Relaxed point defects in Ta2W2O11 (R-3m)

Each is one defect in a periodic cell, named by the atoms that it adds and removes. Nearby atoms may have rearranged, and its site needn't be the most stable one. Unless it was free, the lattice is the bulk crystal's, which may come from another functional.

Br in place of one O atom (BrO43Ta8W8, charge +1), loosely relaxed in r2SCAN+rVV10:
60
Lattice="-5.644 -3.2586 8.3274 0 6.5172 8.3274 -5.644 3.2586 -8.3274" pbc="T T T"
Ta -5.685 3.28 -5.057
O -4.282 4.091 -4.039
O -5.937 1.77 -3.933
O -8.227 3.199 -2.208
O -7.1 5.681 -1.915
O -5.66 8.199 -1.919
O -1.255 0.789 -1.761
O -2.805 3.286 -1.792
O -4.167 5.669 -1.741
O -7.012 0.796 -1.567
W -2.807 1.566 -1.261
W -8.56 1.688 -1.339
W -5.663 6.532 -1.243
O -5.871 3.35 -0.378
O -3.004 1.465 0.448
O -8.679 1.773 0.498
O -5.73 6.573 0.484
W -5.647 3.286 1.333
O -9.512 4.039 1.713
O -11.03 1.355 1.753
O -4.083 4.076 1.789
O -5.697 1.586 1.895
O -6.938 4.194 2.179
O -4.267 8.8 2.188
Ta -5.674 0.023 3.213
Ta -3.101 5.054 3.237
Ta -8.512 4.911 3.265
O -1.429 1.116 3.96
O -4.54 5.877 3.99
O -5.713 -1.612 4.198
O -7.098 0.838 4.208
O -4.281 0.889 4.191
O -2.981 3.406 4.191
O -1.64 5.811 4.208
O -8.532 3.276 4.259
O -7.32 5.843 4.413
Ta -2.831 1.734 5.096
Ta -8.479 1.638 5.251
Ta -5.831 6.621 5.298
O -9.707 7.15 6.136
O -5.58 4.924 6.343
O -4.214 7.267 6.299
O -7.058 2.427 6.518
O -4.13 2.318 6.56
W -5.572 3.28 7.072
O -4.838 -0.472 7.422
O -2.838 4.883 7.925
O -8.653 5.05 7.956
O -5.592 3.461 8.785
W -4.791 -0.482 9.198
Br -6.903 0.712 9.405
W -8.486 4.872 9.665
W -2.83 4.903 9.659
O -8.379 3.118 10.109
O -7.042 5.77 10.226
O -2.804 3.226 10.3
O -4.289 5.746 10.292
O -1.363 5.745 10.264
O -4.509 2.311 12.287
Ta -5.736 3.225 13.427

Br in place of one O atom (BrO43Ta8W8, charge -1), loosely relaxed in r2SCAN+rVV10:
60
Lattice="-5.644 -3.2586 8.3274 0 6.5172 8.3274 -5.644 3.2586 -8.3274" pbc="T T T"
Ta -5.689 3.345 -5.099
O -6.002 1.707 -4.096
O -4.311 3.99 -3.923
O -4.31 0.916 -2.036
O -8.25 3.396 -1.931
O -5.61 8.212 -1.895
O -7.193 0.9 -1.683
O -4.166 5.659 -1.745
W -2.826 1.596 -1.287
W -8.86 1.871 -1.219
W -5.647 6.549 -1.237
O -5.786 3.389 -0.362
O -2.998 1.43 0.423
O -5.775 6.577 0.49
O -8.705 1.383 0.617
W -5.557 3.304 1.348
O -9.292 4.138 1.48
O -6.995 -0.704 1.824
O -1.32 -0.664 1.804
O -4.011 4.125 1.759
O -10.93 1.443 1.948
O -5.592 1.603 1.931
O -4.243 -0.759 2.002
O -8.357 6.559 2.037
O -6.836 4.192 2.222
O -4.252 8.792 2.187
Ta -5.693 0.007 3.203
Ta -8.501 4.887 3.224
Ta -3.118 5.066 3.32
O -1.499 1.036 4.038
O -8.633 3.202 4.136
O -4.541 5.858 4.083
O -7.126 0.832 4.172
O -3.104 3.351 4.201
O -4.319 0.793 4.289
O -1.628 5.699 4.283
O -7.345 5.725 4.439
Ta -2.88 1.718 5.145
Ta -8.497 1.629 5.241
Ta -5.999 6.74 5.388
O -9.801 7.155 6.075
O -7.09 2.539 6.424
O -1.453 2.527 6.368
O -5.581 5.018 6.418
O -1.369 7.236 6.475
O -8.357 0.075 6.565
O -4.183 2.382 6.607
W -5.623 3.361 7.088
O -5.067 -0.64 7.361
O -2.897 4.85 7.924
O -8.7 4.877 7.95
O -5.703 3.536 8.801
W -4.536 -0.525 9.158
Br -6.747 0.691 9.524
W -8.471 4.892 9.665
W -2.79 4.944 9.653
O -8.358 3.187 10.233
O -4.522 2.268 12.196
O -5.797 4.86 12.441
Ta -5.673 3.213 13.41

Br in place of one O atom (BrO43Ta8W8, atomic moments summing to 0.9 μB), loosely relaxed in r2SCAN+rVV10:
60
Lattice="-5.644 -3.2586 8.3274 0 6.5172 8.3274 -5.644 3.2586 -8.3274" pbc="T T T"
Ta -5.686 3.355 -5.092
O -5.994 1.705 -4.082
O -4.346 4.027 -3.884
O -4.242 0.865 -2.108
O -8.282 3.225 -2.103
O -7.081 5.695 -1.944
O -5.654 8.201 -1.901
O -1.301 0.749 -1.784
O -2.731 3.325 -1.739
O -4.145 5.679 -1.684
O -7.017 0.824 -1.626
W -2.819 1.587 -1.281
W -8.583 1.659 -1.332
W -5.659 6.534 -1.228
O -5.877 3.335 -0.38
O -3.042 1.436 0.421
O -8.667 1.728 0.493
O -5.775 6.571 0.496
W -5.646 3.277 1.334
O -9.449 4.168 1.634
O -4.1 4.101 1.748
O -1.297 -0.681 1.806
O -5.66 1.584 1.925
O -10.979 1.492 1.972
O -4.229 -0.747 2.059
O -8.357 6.562 2.061
O -6.909 4.183 2.212
O -4.211 8.854 2.203
Ta -5.698 0.017 3.233
Ta -8.543 4.892 3.239
Ta -3.075 5.003 3.222
O -1.53 1.024 4.012
O -4.525 5.818 3.989
O -5.784 -1.634 4.186
O -7.163 0.819 4.18
O -8.635 3.232 4.205
O -3.059 3.365 4.195
O -1.636 5.74 4.227
O -4.364 0.87 4.29
O -7.338 5.754 4.449
Ta -2.871 1.712 5.138
Ta -5.84 6.631 5.22
Ta -8.504 1.639 5.262
O -9.705 7.123 6.086
O -7.05 2.499 6.441
O -5.54 4.986 6.385
O -4.13 2.356 6.633
W -5.582 3.335 7.084
O -4.945 -0.577 7.422
O -2.899 4.864 7.948
O -8.678 5.023 7.947
O -5.666 3.509 8.796
W -4.756 -0.422 9.183
Br -6.912 0.734 9.531
W -8.467 4.902 9.663
W -2.79 4.949 9.679
O -8.425 3.171 10.165
O -6.991 5.793 10.176
O -4.533 2.308 12.267
Ta -5.744 3.209 13.425
